Relaxed point defects in TmVO4 (I41/amd)

Each is one defect in a periodic cell, named by the atoms that it adds and removes. Nearby atoms may have rearranged, and its site needn't be the most stable one. Unless it was free, the lattice is the bulk crystal's, which may come from another functional.

One O vacancy (O47Tm12V12, charge +1, atomic moments summing to 0.9 μB), loosely relaxed in r2SCAN:
71
Lattice="7.0225 -7.0225 0 3.5113 -3.5113 9.3201 -3.5113 -10.5338 3.1067" pbc="T T T"
Tm -0.007 -1.707 0.675
V 3.536 -5.225 0.782
O 0.01 -3.9 1.205
O 3.513 -10.964 1.872
O 3.514 -6.54 1.874
O 3.508 -3.903 1.861
Tm 3.459 -8.732 2.308
V 0.001 -5.197 2.319
O 5.683 -8.793 2.697
O 1.309 -1.74 2.7
O -1.353 -8.669 2.802
O 1.278 -8.717 2.799
O -1.3 -12.271 3.398
O 1.329 -12.262 3.446
O 5.715 -12.181 3.435
O 1.308 -5.162 3.419
V 7.004 -8.759 3.774
Tm 3.525 -12.095 3.908
V -0.036 -8.704 3.904
Tm 3.522 -5.205 3.851
O 3.539 -17.032 4.251
O 3.509 -9.997 4.311
O 3.508 -7.393 4.338
O 6.995 -7.188 4.593
O -0.022 -10.034 4.986
O 7.018 -9.931 5.044
O 0 -7.389 4.992
Tm 0.018 -12.24 5.422
Tm 7.028 -12.202 5.425
V 3.511 -8.691 5.442
O 2.224 -12.289 5.865
O 4.817 -12.291 5.857
O 2.198 -5.245 5.853
O 4.841 -5.229 5.852
V 3.517 -16.689 5.981
O 2.18 -15.751 6.468
O 4.846 -8.678 6.51
O 4.854 -15.769 6.563
O 2.207 -8.714 6.55
V 3.517 -5.268 6.932
V 3.523 -12.262 6.988
Tm 7.026 -8.759 7.04
Tm -0.003 -8.73 7.014
O -0.017 -13.55 7.424
O 0.014 -10.937 7.422
O 7.005 -10.94 7.437
O 7.009 -13.57 7.455
O 3.522 -10.923 8.046
O 3.509 -3.95 8.025
O 3.513 -13.527 8.137
O 3.511 -6.56 8.056
V 6.997 -12.257 8.542
V -0.008 -12.242 8.522
Tm 3.544 -15.638 8.641
Tm 3.523 -8.738 8.551
O 5.738 -8.749 8.99
O 8.368 -8.713 9.006
O 5.734 -15.842 9.081
O 1.322 -8.825 9.07
O 5.698 -19.235 9.624
O 1.301 -12.257 9.634
O 8.319 -12.243 9.614
O 5.691 -12.253 9.658
Tm 3.499 -12.213 10.123
V 7.044 -15.86 10.182
O 3.523 -17.06 10.495
O 3.527 -14.425 10.603
O 3.531 -10.032 10.55
O 7.039 -17.102 11.419
Tm 7.028 -19.379 11.6
V 3.536 -15.78 11.654

One V vacancy (O48Tm12V11, charge -5), loosely relaxed in r2SCAN:
71
Lattice="7.0225 -7.0225 0 3.5113 -3.5113 9.3201 -3.5113 -10.5338 3.1067" pbc="T T T"
V 3.48 -5.279 0.786
Tm 0.014 -1.675 0.764
O -0.007 -3.983 1.229
O 3.389 -6.623 1.833
O 3.401 -3.94 1.839
O 3.487 -10.95 1.871
Tm 3.522 -8.792 2.34
V -0.008 -5.288 2.325
O 5.684 -8.909 2.809
O 1.342 -8.761 2.782
O -1.266 -8.74 2.784
O 1.337 -1.867 2.827
Tm 3.51 -15.8 3.089
O -1.303 -12.3 3.448
O 1.294 -12.288 3.446
O 5.715 -12.285 3.436
O 1.298 -5.264 3.414
Tm 3.491 -12.376 3.874
V 0.033 -8.774 3.894
V 7.017 -8.81 3.873
Tm 3.599 -5.247 3.892
O 3.507 -7.47 4.329
O 3.504 -17.335 4.391
O 3.513 -14.27 4.392
O 3.514 -10.078 4.353
O 0.11 -10.115 4.941
O 7 -10.117 4.985
O 6.982 -7.509 4.981
O 0.133 -7.438 4.954
Tm 0.006 -12.294 5.437
Tm 7.039 -12.3 5.426
V 3.529 -8.769 5.44
O 2.187 -12.178 5.927
O 4.871 -12.173 5.932
O 4.85 -5.251 5.944
O 2.175 -5.247 5.896
O 1.982 -15.81 6.477
O 5.048 -15.789 6.479
O 2.225 -8.768 6.536
O 4.847 -8.774 6.542
V 3.527 -12.257 6.979
Tm -0.08 -8.792 7.001
Tm 7.05 -8.743 6.991
V 3.52 -5.245 6.989
O 0.005 -13.585 7.427
O 7.037 -13.577 7.44
O 0.013 -10.987 7.427
O 7.025 -10.955 7.457
Tm 3.513 -15.797 7.78
O 3.516 -3.919 8.038
O 3.539 -13.553 8.097
O 3.54 -10.941 8.08
O 3.506 -6.591 8.08
V 7.01 -12.276 8.543
Tm 3.484 -8.751 8.543
V 0.002 -12.286 8.557
O 5.674 -15.802 9.049
O 1.325 -8.771 9.005
O 5.676 -8.806 9.003
O 8.287 -8.812 8.988
O 5.636 -19.314 9.525
O 1.376 -12.274 9.546
O 5.687 -12.29 9.627
O 8.31 -12.3 9.648
V 7 -15.805 10.097
Tm 3.475 -12.319 10.095
O 3.512 -10.116 10.543
O 3.502 -17.179 10.653
O 3.515 -14.416 10.665
O 7.011 -17.136 11.139
V 3.506 -15.802 11.638

One V vacancy (O48Tm12V11, charge -4, atomic moments summing to 0.9 μB), loosely relaxed in r2SCAN:
71
Lattice="7.0225 -7.0225 0 3.5113 -3.5113 9.3201 -3.5113 -10.5338 3.1067" pbc="T T T"
V 3.476 -5.278 0.781
Tm 0.011 -1.671 0.778
O -0.009 -3.966 1.224
O 3.404 -6.621 1.833
O 3.477 -10.969 1.868
O 3.428 -3.948 1.852
Tm 3.525 -8.796 2.333
V -0.002 -5.272 2.325
O 5.687 -8.89 2.816
O -1.261 -8.774 2.77
O 1.345 -8.771 2.783
O 1.328 -1.835 2.81
Tm 3.51 -15.82 2.958
O -1.303 -12.274 3.446
O 1.303 -12.31 3.449
O 5.719 -12.263 3.432
O 1.307 -5.261 3.416
Tm 3.504 -12.364 3.891
V 0.032 -8.779 3.885
V 7.021 -8.807 3.879
Tm 3.597 -5.256 3.878
O 3.492 -7.475 4.333
O 3.397 -17.281 4.36
O 3.663 -14.33 4.359
O 3.511 -10.088 4.351
O 0.107 -7.442 4.945
O 0.072 -10.105 4.961
O 7.009 -10.117 4.985
O 7.01 -7.51 4.992
Tm 0.006 -12.295 5.438
Tm 7.044 -12.299 5.431
V 3.514 -8.776 5.44
O 2.198 -12.216 5.91
O 4.867 -12.19 5.933
O 2.19 -5.241 5.894
O 4.851 -5.234 5.928
O 2.03 -15.908 6.505
O 4.983 -15.648 6.509
O 2.208 -8.767 6.541
O 4.835 -8.771 6.534
V 3.525 -12.253 6.987
Tm -0.076 -8.786 6.985
Tm 7.043 -8.748 6.991
V 3.528 -5.24 6.987
O 0.024 -13.589 7.428
O 7.056 -13.585 7.437
O -0.012 -10.984 7.427
O 7.033 -10.96 7.459
Tm 3.49 -15.793 7.91
O 3.513 -13.544 8.107
O 3.531 -10.934 8.08
O 3.513 -6.58 8.078
O 3.539 -3.922 8.052
V 7.019 -12.284 8.542
Tm 3.478 -8.745 8.544
V 0 -12.287 8.559
O 5.678 -15.832 9.021
O 1.31 -8.787 9.013
O 5.67 -8.8 9.004
O 8.282 -8.786 8.983
O 5.65 -19.331 9.549
O 1.364 -12.256 9.562
O 5.693 -12.297 9.623
O 8.317 -12.315 9.65
V 6.988 -15.822 10.099
Tm 3.482 -12.313 10.094
O 3.486 -17.168 10.638
O 3.54 -14.431 10.642
O 3.507 -10.106 10.552
O 6.984 -17.136 11.171
V 3.512 -15.801 11.636

One interstitial Tm atom (O48Tm13V12, charge +2, atomic moments summing to 0.9 μB), loosely relaxed in r2SCAN:
73
Lattice="7.0225 -7.0225 0 3.5113 -3.5113 9.3201 -3.5113 -10.5338 3.1067" pbc="T T T"
V 3.49 -5.295 0.785
Tm -0.272 -2.074 0.777
O 0.028 -4.094 1.203
O 3.477 -10.953 1.836
O 3.549 -6.59 1.895
O 3.521 -3.994 1.91
Tm 3.507 -8.769 2.333
V 0.013 -5.37 2.358
O 1.37 -8.79 2.627
O 1.318 -1.535 2.66
O 5.718 -8.923 2.811
O -1.349 -8.796 2.91
O 1.356 -12.371 3.447
O -1.293 -12.401 3.46
O 5.736 -12.308 3.454
O 1.332 -5.341 3.45
Tm 3.558 -12.238 3.864
V 7.062 -8.743 3.857
V 0.229 -8.592 3.882
Tm 3.49 -5.283 3.941
Tm -1.793 -10.431 4.191
O 3.385 -14.431 4.289
O 3.501 -10.079 4.326
O 3.12 -17.054 4.392
O 3.514 -7.458 4.367
O 7.18 -10.053 4.932
O 6.941 -7.437 4.933
O 0.142 -10.114 4.953
O 0.126 -7.39 5.097
V 3.309 -15.685 5.436
V 3.522 -8.787 5.447
Tm 0.203 -12.413 5.526
Tm 7.076 -12.255 5.46
O 2.302 -12.345 5.893
O 4.892 -12.259 5.907
O 4.847 -5.312 6.02
O 2.249 -5.1 5.981
O 4.859 -15.994 6.112
O 2.217 -8.816 6.55
O 4.832 -8.813 6.55
O 2.187 -15.628 6.712
V 3.596 -12.322 7.014
Tm 0.041 -8.775 6.963
Tm 7.004 -8.816 6.986
V 3.543 -5.213 7.092
O 0.056 -10.996 7.433
O 7.024 -10.973 7.414
O 0.016 -13.611 7.46
O 7 -13.608 7.467
O 3.596 -13.653 8.103
O 3.482 -11.026 8.119
O 3.402 -6.606 8.085
O 3.713 -3.98 8.341
V 0.007 -12.287 8.549
V 6.96 -12.281 8.522
Tm 3.504 -8.852 8.531
Tm 3.493 -15.813 8.62
O 5.699 -15.806 8.883
O 5.676 -8.818 9.031
O 8.28 -8.769 8.958
O 1.304 -8.745 8.988
O 5.696 -19.278 9.626
O 5.635 -12.255 9.56
O 1.283 -12.33 9.686
O 8.24 -12.297 9.682
V 6.988 -15.76 10.042
Tm 3.487 -12.347 10.107
O 3.578 -17.165 10.53
O 3.511 -14.552 10.644
O 3.46 -10.197 10.609
O 7.017 -17.062 11.149
Tm 6.913 -19.186 11.574
V 3.569 -15.908 11.672

One interstitial V atom (O48Tm12V13, charge +5), loosely relaxed in r2SCAN:
73
Lattice="7.0225 -7.0225 0 3.5113 -3.5113 9.3201 -3.5113 -10.5338 3.1067" pbc="T T T"
Tm -0.288 -2.002 0.602
V 3.481 -5.298 0.784
O 0.081 -4.015 1.188
O 3.405 -10.977 1.851
O 3.578 -6.589 1.891
O 3.438 -3.971 1.888
Tm 3.527 -8.778 2.318
V -0.005 -5.321 2.305
O 1.27 -8.701 2.685
O 5.813 -8.798 2.773
O -1.449 -9.089 3.294
O 5.725 -12.264 3.416
O 1.309 -5.333 3.393
O 1.224 -12.283 3.459
O -1.481 -11.843 3.521
Tm 3.555 -12.228 3.827
V 0.154 -8.733 3.916
V 7.064 -8.679 3.912
Tm 3.457 -5.317 3.898
O 3.379 -14.481 4.329
O 3.498 -10.075 4.281
O 3.546 -7.483 4.33
O 3.48 -17.208 4.351
V -1.752 -10.504 4.701
O 7.175 -10.018 4.906
O 0.035 -10.184 5.026
O 0.144 -7.457 4.967
O 6.906 -7.415 5.009
V 3.372 -15.734 5.418
Tm 7.071 -12.235 5.388
V 3.539 -8.796 5.425
Tm 0.308 -12.506 5.64
O 2.359 -12.341 5.811
O 4.923 -12.3 5.847
O 2.204 -5.29 5.831
O -2.02 -11.797 5.912
O 4.828 -5.235 5.937
O 4.959 -16.081 6.079
O 2.205 -8.826 6.514
O 4.849 -8.828 6.519
O 2.231 -15.685 6.625
V 3.643 -12.33 6.95
Tm 7.005 -8.799 7.041
V 3.474 -5.276 6.963
Tm 0.111 -8.757 7.12
O 6.982 -13.604 7.397
O 7.045 -10.978 7.379
O 0.059 -13.636 7.515
O 0.187 -11.022 7.478
O 3.615 -13.664 8.032
O 3.531 -11.028 8.05
O 3.463 -6.631 8.035
O 3.388 -3.999 8.109
V 6.959 -12.285 8.48
Tm 3.512 -8.843 8.514
V 0.06 -12.299 8.605
Tm 3.467 -15.776 8.676
O 5.692 -15.87 8.919
O 5.696 -8.863 9.002
O 8.315 -8.777 9.007
O 1.299 -8.734 9.038
O 5.707 -19.236 9.616
O 5.665 -12.255 9.575
O 8.211 -12.318 9.67
O 1.313 -12.354 9.79
Tm 3.54 -12.275 9.95
V 6.97 -15.809 10.094
O 3.577 -14.465 10.6
O 3.415 -10.173 10.567
O 3.39 -17.069 10.672
O 7.01 -17.106 11.216
Tm 6.917 -19.3 11.567
V 3.448 -15.737 11.697

One interstitial V atom (O48Tm12V13, charge +4, atomic moments summing to 0.9 μB), loosely relaxed in r2SCAN:
73
Lattice="7.0225 -7.0225 0 3.5113 -3.5113 9.3201 -3.5113 -10.5338 3.1067" pbc="T T T"
Tm -0.204 -1.959 0.623
V 3.487 -5.305 0.778
O 0.067 -4.011 1.195
O 3.418 -10.986 1.849
O 3.579 -6.599 1.882
O 3.451 -3.987 1.888
Tm 3.534 -8.788 2.307
V -0.011 -5.32 2.307
O 1.281 -8.708 2.677
O 5.789 -8.805 2.782
O -1.451 -9.089 3.312
O 1.261 -12.318 3.446
O 5.717 -12.268 3.417
O 1.306 -5.327 3.393
O -1.412 -11.935 3.565
Tm 3.534 -12.24 3.831
V 0.164 -8.74 3.919
V 7.047 -8.678 3.912
Tm 3.459 -5.308 3.896
O 3.4 -17.186 4.33
O 3.382 -14.48 4.327
O 3.491 -10.082 4.287
O 3.548 -7.484 4.327
V -1.777 -10.413 4.777
O 7.173 -10.021 4.905
O 0.109 -10.145 5.021
O 0.147 -7.45 4.967
O 6.904 -7.414 5.021
V 3.354 -15.743 5.411
Tm 7.058 -12.237 5.391
V 3.542 -8.796 5.423
Tm 0.244 -12.477 5.567
O 2.319 -12.347 5.831
O 4.897 -12.299 5.841
O 2.195 -5.298 5.84
O -2.069 -11.817 5.908
O 4.812 -5.234 5.912
O 4.95 -16.066 6.125
O 2.223 -8.805 6.526
O 4.855 -8.835 6.513
O 2.216 -15.704 6.626
V 3.616 -12.332 6.948
Tm 7.013 -8.778 7.036
V 3.475 -5.282 6.962
Tm 0.112 -8.757 7.093
O 6.981 -13.599 7.398
O 7.055 -10.971 7.383
O 0.035 -13.624 7.483
O 0.167 -11.011 7.472
O 3.614 -13.664 8.038
O 3.488 -6.625 8.047
O 3.529 -11.029 8.051
O 3.414 -3.995 8.092
V 6.99 -12.283 8.485
Tm 3.511 -8.836 8.517
V 0.062 -12.3 8.586
Tm 3.463 -15.778 8.697
O 5.694 -15.868 8.921
O 5.694 -8.868 9.005
O 8.313 -8.768 8.991
O 1.3 -8.742 9.027
O 5.717 -19.244 9.611
O 5.693 -12.252 9.582
O 8.257 -12.33 9.653
O 1.322 -12.357 9.77
Tm 3.555 -12.288 9.957
V 6.976 -15.818 10.089
O 3.561 -14.46 10.606
O 3.416 -10.172 10.566
O 3.354 -17.065 10.676
O 7.023 -17.119 11.204
Tm 6.931 -19.317 11.576
V 3.441 -15.733 11.724

O in place of one Tm atom (O49Tm11V12, charge +1, atomic moments summing to 1.7 μB), loosely relaxed in r2SCAN:
72
Lattice="7.0225 -7.0225 0 3.5113 -3.5113 9.3201 -3.5113 -10.5338 3.1067" pbc="T T T"
V 3.509 -5.232 0.786
Tm -0.06 -1.792 0.757
O -0.03 -3.942 1.215
O 3.39 -10.906 1.786
O 3.521 -6.541 1.886
O 3.513 -3.895 1.868
V 0.013 -5.263 2.338
Tm 3.482 -8.714 2.361
O 1.207 -1.763 2.739
O -1.307 -8.813 2.787
O 1.291 -8.793 2.767
O 5.645 -8.759 2.826
O -1.26 -12.282 3.346
O 5.799 -12.318 3.441
O 1.362 -5.24 3.42
O 1.356 -12.365 3.719
V -0.002 -8.811 3.89
V 6.952 -8.779 3.906
Tm 3.53 -5.259 3.892
O 3.497 -17.164 4.332
O 3.532 -14.568 4.323
O 2.55 -12.194 4.34
O 3.522 -10.02 4.308
O 3.491 -7.427 4.363
O 0.009 -10.158 4.958
O 7.004 -10.09 4.99
O 0.023 -7.512 4.998
O 7.003 -7.476 5.018
V 3.519 -15.829 5.417
Tm 7.087 -12.313 5.373
V 3.511 -8.768 5.442
Tm -0.222 -12.294 5.568
O 2.182 -12.235 5.702
O 4.882 -5.253 5.922
O 2.242 -5.248 5.877
O 4.987 -12.299 6.12
O 2.207 -15.77 6.543
O 4.84 -15.829 6.539
O 2.193 -8.837 6.546
O 4.831 -8.776 6.552
V 3.607 -12.293 6.991
Tm 0.007 -8.772 6.981
Tm 6.999 -8.829 7.006
V 3.541 -5.268 6.986
O 7.102 -10.986 7.45
O 0.031 -13.573 7.462
O 7.087 -13.625 7.461
O -0.001 -10.983 7.462
O 3.508 -10.981 8.045
O 3.49 -13.592 8.072
O 3.506 -6.584 8.081
O 3.517 -3.964 8.091
Tm 3.516 -15.819 8.457
V 7.03 -12.3 8.537
V 0.007 -12.279 8.595
Tm 3.522 -8.758 8.564
O 5.704 -15.801 8.993
O 1.304 -8.793 9.013
O 5.717 -8.767 8.999
O 8.324 -8.757 9.003
O 5.687 -12.287 9.613
O 5.706 -19.305 9.666
O 1.324 -12.267 9.673
O 8.307 -12.299 9.683
V 7.011 -15.795 10.082
Tm 3.511 -12.213 10.121
O 3.516 -10.086 10.511
O 3.57 -17.094 10.591
O 3.568 -14.492 10.573
O 6.907 -17.175 11.113
V 3.577 -15.785 11.626
Tm 7.022 -19.36 11.716

O in place of one Tm atom (O49Tm11V12, charge +3), loosely relaxed in r2SCAN:
72
Lattice="7.0225 -7.0225 0 3.5113 -3.5113 9.3201 -3.5113 -10.5338 3.1067" pbc="T T T"
V 3.474 -5.282 0.797
Tm 0.023 -1.721 0.764
O -0.019 -3.963 1.2
O 3.649 -10.941 1.645
O 3.455 -6.579 1.936
O 3.427 -3.972 1.886
Tm 3.523 -8.754 2.235
V -0.193 -5.194 2.324
O -1.307 -8.793 2.782
O 1.345 -8.787 2.807
O 5.731 -8.79 2.773
O 1.33 -1.754 2.786
O -1.326 -12.296 3.41
O 1.292 -12.31 3.433
O 1.109 -5.252 3.394
O 5.495 -11.823 3.637
O 4.133 -11.604 3.756
V 0.005 -8.763 3.881
V 7.05 -8.765 3.886
Tm 3.466 -5.312 3.885
O 3.894 -10.289 4.101
O 3.48 -17.119 4.342
O 3.499 -14.497 4.346
O 3.532 -7.651 4.374
O -0.022 -10.076 4.98
O 7.048 -10.066 5.016
O -0.032 -7.429 4.961
O 7.022 -7.447 4.966
V 3.464 -15.78 5.431
Tm 0.005 -12.299 5.403
V 3.584 -8.963 5.435
Tm 7.04 -12.272 5.538
O 2.202 -5.324 5.829
O 4.808 -5.332 5.905
O 2.101 -12.159 6.072
O 4.899 -12.167 6.123
O 2.237 -8.963 6.424
O 2.133 -15.768 6.535
O 4.794 -15.773 6.532
O 4.823 -8.799 6.551
Tm -0.045 -8.799 6.943
V 3.485 -12.276 7.05
Tm 7.057 -8.769 7.01
V 3.488 -5.303 6.982
O 7.063 -13.628 7.449
O -0.043 -13.656 7.454
O -0.023 -10.997 7.458
O 7.081 -10.988 7.476
O 3.489 -13.623 8.102
O 3.459 -6.619 8.071
O 3.484 -3.983 8.076
O 3.507 -10.989 8.21
Tm 3.489 -15.8 8.549
V 0.002 -12.338 8.537
V 7.025 -12.32 8.546
Tm 3.503 -8.792 8.539
O 1.304 -8.83 8.869
O 5.691 -15.847 8.964
O 5.68 -8.824 9.009
O 8.315 -8.791 9.035
O 1.329 -12.378 9.614
O 5.706 -12.3 9.642
O 8.337 -12.29 9.649
O 5.716 -19.347 9.654
V 7.038 -15.881 10.012
Tm 3.506 -12.327 10.127
O 3.547 -17.14 10.55
O 3.559 -14.491 10.549
O 3.306 -10.057 10.658
O 7.12 -17.242 11.001
Tm 7.013 -19.341 11.681
V 3.534 -15.813 11.659

O in place of one Tm atom (O49Tm11V12, charge -1), loosely relaxed in r2SCAN:
72
Lattice="7.0225 -7.0225 0 3.5113 -3.5113 9.3201 -3.5113 -10.5338 3.1067" pbc="T T T"
V 3.493 -5.281 0.798
Tm -0.041 -1.778 0.769
O -0.012 -3.944 1.24
O 3.382 -10.906 1.763
O 3.533 -6.604 1.867
O 3.438 -3.972 1.913
V 0.018 -5.277 2.349
Tm 3.505 -8.827 2.375
O -1.302 -8.803 2.784
O 1.307 -8.779 2.775
O 5.687 -8.748 2.799
O 1.25 -1.788 2.772
O -1.281 -12.286 3.371
O 1.363 -5.274 3.434
O 5.809 -12.32 3.461
O 1.324 -12.673 3.646
V 0.005 -8.815 3.887
V 6.975 -8.785 3.907
Tm 3.543 -5.255 3.891
O 3.512 -17.174 4.337
O 2.449 -12.005 4.255
O 3.536 -14.581 4.361
O 3.659 -9.947 4.374
O 3.488 -7.38 4.359
O 0.012 -10.182 4.921
O 6.983 -10.096 4.996
O 0.024 -7.519 5.004
O 7.018 -7.473 5.006
V 3.527 -15.849 5.432
Tm 7.073 -12.32 5.392
Tm -0.157 -12.33 5.526
V 3.541 -8.699 5.46
O 2.15 -12.176 5.696
O 2.237 -5.217 5.891
O 4.88 -5.223 5.935
O 4.964 -12.292 6.118
O 4.858 -15.837 6.536
O 2.196 -8.809 6.547
O 2.211 -15.799 6.563
O 4.844 -8.688 6.601
V 3.548 -12.278 6.938
Tm 0.022 -8.772 7.035
Tm 7.001 -8.801 7.023
V 3.541 -5.234 7.001
O 7.082 -13.596 7.437
O -0.011 -10.995 7.442
O 0.051 -13.577 7.451
O 7.087 -10.969 7.453
O 3.449 -13.578 8.047
O 3.481 -10.979 8.036
O 3.505 -6.554 8.098
O 3.522 -3.928 8.096
Tm 3.553 -15.8 8.487
V 7.026 -12.287 8.54
V 0.002 -12.281 8.587
Tm 3.471 -8.759 8.558
O 5.698 -15.785 8.961
O 1.303 -8.758 8.996
O 5.693 -8.808 9.024
O 8.312 -8.752 9.007
O 5.684 -19.377 9.627
O 5.675 -12.253 9.59
O 1.327 -12.308 9.654
O 8.323 -12.277 9.66
V 6.998 -15.796 10.119
Tm 3.512 -12.236 10.099
O 3.501 -10.099 10.524
O 3.519 -17.088 10.576
O 3.607 -14.484 10.617
O 6.938 -17.224 11.003
Tm 7.017 -19.261 11.715
V 3.584 -15.8 11.667

O in place of one Tm atom (O49Tm11V12, charge -3), loosely relaxed in r2SCAN:
72
Lattice="7.0225 -7.0225 0 3.5113 -3.5113 9.3201 -3.5113 -10.5338 3.1067" pbc="T T T"
V 3.498 -5.272 0.764
Tm -0.063 -1.799 0.756
O -0.043 -3.969 1.195
O 3.529 -10.874 1.682
O 3.54 -6.583 1.851
O 3.472 -3.956 1.856
Tm 3.484 -8.813 2.319
V 0.003 -5.281 2.332
O -1.322 -8.807 2.759
O 1.294 -8.764 2.761
O 5.673 -8.782 2.781
O 1.257 -1.806 2.762
O -1.42 -12.304 3.381
O 1.154 -12.287 3.444
O 1.383 -5.263 3.364
O 5.819 -12.297 3.48
V -0.015 -8.778 3.863
V 6.982 -8.788 3.873
Tm 3.555 -5.229 3.859
O 3.494 -17.21 4.347
O 3.561 -14.639 4.288
O 3.541 -9.934 4.281
O 3.502 -7.365 4.345
O 7.004 -7.458 4.942
O -0.034 -10.089 4.957
O 7.001 -10.082 4.991
O 0.009 -7.469 4.965
O 3.018 -12.269 5.321
V 3.526 -15.857 5.41
Tm -0.102 -12.284 5.364
Tm 7.093 -12.292 5.381
V 3.513 -8.721 5.405
O 2.242 -5.239 5.841
O 4.861 -5.228 5.905
O 1.864 -12.429 6.241
O 5.247 -12.278 6.45
O 2.206 -15.778 6.536
O 4.855 -15.813 6.515
O 2.177 -8.8 6.502
O 4.829 -8.76 6.54
V 3.653 -12.293 6.992
Tm 0.009 -8.768 7.008
Tm 6.997 -8.763 6.985
V 3.524 -5.251 6.97
O -0.138 -13.598 7.446
O -0.121 -10.964 7.434
O 7.245 -13.612 7.457
O 7.229 -10.923 7.475
O 3.478 -6.583 8.048
O 3.535 -13.612 8.115
O 3.482 -10.966 8.088
O 3.479 -3.945 8.064
Tm 3.555 -15.776 8.522
V -0.049 -12.276 8.526
V 7.035 -12.272 8.503
Tm 3.464 -8.8 8.521
O 5.712 -15.762 8.951
O 1.309 -8.822 8.955
O 5.688 -8.802 8.993
O 8.321 -8.75 8.992
O 5.669 -19.328 9.63
O 1.289 -12.331 9.599
O 5.694 -12.233 9.587
O 8.309 -12.238 9.65
V 7.019 -15.8 10.099
Tm 3.494 -12.295 10.055
O 3.514 -17.121 10.507
O 3.508 -14.469 10.547
O 3.479 -10.121 10.55
O 6.988 -17.214 11.005
V 3.454 -15.804 11.636
Tm 7.01 -19.27 11.656

O in place of one Tm atom (O49Tm11V12, charge -2, atomic moments summing to 0.9 μB), loosely relaxed in r2SCAN:
72
Lattice="7.0225 -7.0225 0 3.5113 -3.5113 9.3201 -3.5113 -10.5338 3.1067" pbc="T T T"
V 3.502 -5.292 0.764
Tm -0.028 -1.778 0.757
O -0.006 -3.951 1.201
O 3.502 -10.887 1.702
O 3.547 -6.601 1.858
O 3.446 -3.973 1.852
Tm 3.499 -8.836 2.347
V 0.016 -5.273 2.327
O -1.311 -8.779 2.752
O 1.301 -8.781 2.78
O 5.697 -8.789 2.777
O 1.29 -1.776 2.771
O -1.372 -12.293 3.402
O 1.199 -12.3 3.431
O 5.814 -12.288 3.447
O 1.367 -5.273 3.406
V -0.019 -8.773 3.874
V 7.002 -8.784 3.873
Tm 3.544 -5.264 3.863
O 3.505 -17.169 4.337
O 3.556 -14.58 4.332
O 3.547 -10.004 4.338
O 3.519 -7.414 4.337
O 7.005 -7.459 4.95
O -0.084 -10.088 4.956
O 7.021 -10.084 4.981
O 0.017 -7.468 4.979
Tm -0.102 -12.295 5.348
V 3.529 -15.835 5.422
Tm 7.088 -12.292 5.381
V 3.525 -8.746 5.426
O 2.174 -11.597 5.825
O 2.153 -12.966 5.866
O 2.238 -5.231 5.861
O 4.864 -5.234 5.899
O 5.002 -12.264 6.118
O 2.209 -15.752 6.545
O 4.853 -15.808 6.532
O 2.187 -8.814 6.519
O 4.84 -8.769 6.555
V 3.619 -12.285 6.989
Tm 0.007 -8.769 7.023
Tm 7.013 -8.77 6.986
V 3.537 -5.24 6.976
O -0.012 -13.597 7.405
O 7.095 -13.591 7.433
O 0.013 -10.991 7.402
O 7.106 -10.957 7.442
O 3.591 -13.587 8.095
O 3.539 -10.985 8.094
O 3.5 -6.57 8.058
O 3.511 -3.931 8.066
Tm 3.563 -15.796 8.53
V -0.005 -12.293 8.52
V 7.042 -12.275 8.529
Tm 3.482 -8.771 8.539
O 5.722 -15.809 8.955
O 1.323 -8.78 8.962
O 5.698 -8.822 8.994
O 8.325 -8.768 8.981
O 5.693 -19.344 9.596
O 1.332 -12.341 9.579
O 8.344 -12.251 9.631
O 5.709 -12.231 9.606
V 7.032 -15.805 10.106
Tm 3.522 -12.288 10.093
O 3.523 -17.127 10.514
O 3.536 -14.476 10.529
O 3.493 -10.109 10.535
O 7.028 -17.219 11.01
V 3.488 -15.806 11.631
Tm 7.016 -19.26 11.671

O in place of one V atom (O49Tm12V11, charge +1), loosely relaxed in r2SCAN:
72
Lattice="7.0225 -7.0225 0 3.5113 -3.5113 9.3201 -3.5113 -10.5338 3.1067" pbc="T T T"
V 3.519 -5.269 0.746
Tm -0.023 -1.72 0.83
O -0.012 -3.927 1.209
O 3.526 -10.993 1.838
O 3.515 -3.954 1.848
O 3.489 -6.572 1.864
Tm 3.51 -8.765 2.293
V -0.028 -5.241 2.313
O 1.296 -8.783 2.757
O 5.7 -8.789 2.774
O -1.345 -8.746 2.757
O 1.296 -1.636 2.8
O 1.304 -12.271 3.421
O 5.677 -12.273 3.41
O 1.284 -5.259 3.424
O -1.344 -12.287 3.479
V -0.032 -8.768 3.832
Tm 3.445 -5.258 3.805
V 7.001 -8.738 3.895
Tm 3.49 -12.331 3.961
O 3.319 -16.954 4.313
O 3.275 -14.659 4.318
O 3.551 -10.119 4.296
O 3.543 -7.47 4.311
O -0.032 -10.071 4.957
O 7.056 -10.083 4.952
O -0.001 -7.466 4.957
O 6.916 -7.461 5.022
O 3.462 -15.802 5.286
Tm -0.018 -12.289 5.437
Tm 6.981 -12.271 5.422
V 3.607 -8.8 5.387
O 4.694 -5.229 5.735
O 4.797 -12.397 5.883
O 2.186 -12.279 5.894
O 2.13 -5.272 5.913
O 2.49 -15.827 6.303
O 2.341 -8.815 6.549
O 4.895 -8.814 6.496
Tm 0.237 -8.772 6.819
V 3.492 -12.33 7.002
Tm 7.047 -8.795 6.981
V 3.463 -5.259 6.97
O -0.045 -13.593 7.399
O 7.069 -13.647 7.445
O 0.118 -10.959 7.425
O 6.976 -11.01 7.415
O 5.277 -15.901 7.683
O 3.519 -6.594 8.019
O 3.432 -13.626 8.109
O 3.543 -11.002 8.085
O 3.49 -3.977 8.129
V 0.018 -12.278 8.506
V 7.02 -12.32 8.522
Tm 3.557 -8.792 8.526
Tm 3.317 -15.809 8.627
O 8.295 -8.805 8.918
O 1.284 -8.814 9.009
O 5.702 -8.789 8.994
O 5.524 -15.762 9.122
O 5.719 -19.231 9.599
O 1.31 -12.324 9.623
O 5.706 -12.342 9.625
O 8.33 -12.277 9.629
V 7.037 -15.829 10.123
Tm 3.502 -12.287 10.078
O 3.485 -10.069 10.54
O 3.421 -17.113 10.588
O 3.409 -14.487 10.585
O 7.038 -17.099 11.272
Tm 6.981 -19.332 11.63
V 3.465 -15.799 11.686
